Relaxed structures: P-43m Cu3NbS4(110) on R3m BaTiO3(11-20)

1 cell of Cu3NbS4(110) on 2 of BaTiO3(11-20), with [001] along [1-102]; the film is strained by +4.1% and +3.8% in the plane and −2.4% along its normal. The learned potential PET-MAD placed the film on the substrate, for up to three pairs of terminations. DFT then relaxed up to 6 Å on each side of the interface, with the rest of the substrate held and the rest of the film rigid, and the same atoms of each slab alone.

The interface (14 Ba, 15 Cu, 5 Nb, 42 O, 20 S and 14 Ti atoms), relaxed in r2SCAN+rVV10:
110
Lattice="0.0153 5.6645 0 -8.0031 0 0 0 0 51.84" pbc="T T F"
O -6.028 4.232 6.685
O -2.026 4.232 6.685
Ba -4.006 5.642 7.717
Ba -0.004 5.642 7.717
O -4.043 2.667 7.86
O -0.041 2.667 7.86
Ti -5.999 3.031 7.94
Ti -1.997 3.031 7.94
O -6.046 1.244 9.201
O -2.044 1.244 9.201
O -6.033 4.158 9.351
O -2.031 4.158 9.351
Ti -5.945 0.079 10.659
Ti -1.943 0.079 10.659
Ba -3.997 2.823 10.715
Ba 0.005 2.823 10.715
O -4.062 5.612 10.662
O -0.061 5.612 10.662
O -6.042 1.338 12.08
O -2.04 1.338 12.08
O -6.034 4.17 12.115
O -2.033 4.17 12.115
O -4.062 2.771 13.511
O -0.06 2.771 13.511
Ti -5.956 2.886 13.511
Ti -1.955 2.886 13.511
Ba -3.989 5.661 13.511
Ba 0.013 5.661 13.511
O -6.042 1.338 14.942
O -2.04 1.338 14.942
O -6.034 4.17 14.906
O -2.033 4.17 14.906
Ti -5.964 0.054 16.337
Ti -1.962 0.054 16.337
Ba -3.997 2.829 16.337
Ba 0.005 2.829 16.337
O -4.054 5.604 16.337
O -0.053 5.604 16.337
O -6.042 1.338 17.733
O -2.04 1.338 17.733
O -6.034 4.17 17.769
O -2.033 4.17 17.769
O -4.062 2.771 19.164
O -0.06 2.771 19.164
Ti -5.956 2.886 19.164
Ti -1.955 2.886 19.164
Ba -3.989 5.661 19.164
Ba 0.013 5.661 19.164
O -6.033 4.159 20.544
O -6.049 1.334 20.629
O -2.038 1.349 20.63
O -2.031 4.167 20.554
Ba -7.967 2.804 21.923
Ti -5.911 0.035 22.046
Ti -1.962 0.046 22.003
Ba -4.016 2.8 21.963
O -4.055 5.607 21.963
O -0.089 5.591 22.036
O -6.001 4.149 23.36
O -2.131 4.2 23.374
O -6.019 1.235 23.485
O -2.083 1.225 23.509
O -0.072 2.765 24.524
Ti -1.931 2.896 24.611
Ti -5.917 2.891 24.748
O -4.086 2.642 24.792
Ba -7.982 5.552 24.868
Ba -3.927 5.576 25.204
O -5.936 4.261 26.06
O -1.933 3.789 26.163
S -6.758 1.754 26.876
Cu -0.518 3.179 27.309
Nb -5.946 3.724 28.095
S -4.036 5.091 28.388
S -7.834 4.975 28.559
Cu -5.863 0.695 28.739
Cu -3.903 3.645 30.132
S -1.884 2.248 30.187
S -5.814 2.398 30.168
Cu -7.808 3.496 30.248
Cu -1.895 0.776 32.068
Nb -1.892 3.611 32.062
S -3.769 4.959 32.062
S -0.013 4.963 32.066
S -1.897 2.255 33.93
Cu -7.899 3.565 33.944
Cu -3.896 3.572 33.944
S -5.901 2.253 33.959
Cu -5.897 0.776 35.829
Nb -5.894 3.611 35.824
S -7.77 4.959 35.824
S -4.014 4.963 35.827
S -5.899 2.255 37.692
S -1.899 2.253 37.721
Cu -7.897 3.572 37.706
Cu -3.898 3.565 37.705
Cu -1.895 0.776 39.591
Nb -1.892 3.611 39.586
S -3.769 4.959 39.585
S -0.013 4.963 39.589
Cu -7.849 3.51 41.424
S -5.852 2.272 41.493
S -1.886 2.253 41.452
Cu -3.894 3.621 41.489
S -7.83 4.951 43.245
Cu -5.975 0.755 43.288
Nb -5.895 3.589 43.397
S -4.095 4.987 43.353
Cu -0.041 3.333 44.75
S -6.26 2.11 45.18

The strained slab of P-43m Cu3NbS4(110) alone (15 Cu, 5 Nb and 20 S atoms), relaxed in r2SCAN+rVV10:
40
Lattice="0.0153 5.6645 0 -8.0031 0 0 0 0 32" pbc="T T F"
S -6.704 2.08 6.795
S -4.108 4.937 8.197
Nb -6.023 3.627 8.326
Cu -5.835 0.751 8.561
Cu -0.171 1.668 8.645
S -7.822 5.056 8.617
Cu -3.86 3.703 10.115
S -1.837 2.223 10.188
S -5.76 2.353 10.306
Cu -7.753 3.571 10.34
Cu -1.882 0.773 12.092
Nb -1.879 3.608 12.086
S -3.755 4.956 12.086
S 0.001 4.96 12.09
S -5.887 2.25 13.983
S -1.884 2.252 13.954
Cu -7.886 3.562 13.968
Cu -3.882 3.569 13.968
Nb -5.88 3.608 15.848
S -7.756 4.956 15.848
Cu -5.883 0.773 15.853
S -4.001 4.96 15.851
S -5.885 2.252 17.716
S -1.885 2.25 17.745
Cu -7.884 3.569 17.73
Cu -3.884 3.562 17.729
Cu -1.882 0.773 19.615
Nb -1.879 3.608 19.61
S -3.755 4.956 19.609
S 0.001 4.96 19.613
Cu -7.836 3.507 21.448
S -1.872 2.25 21.476
S -5.838 2.269 21.517
Cu -3.88 3.618 21.513
Cu -5.962 0.752 23.312
S -7.816 4.948 23.269
Nb -5.881 3.586 23.421
S -4.082 4.984 23.377
Cu -0.027 3.33 24.774
S -6.246 2.107 25.204
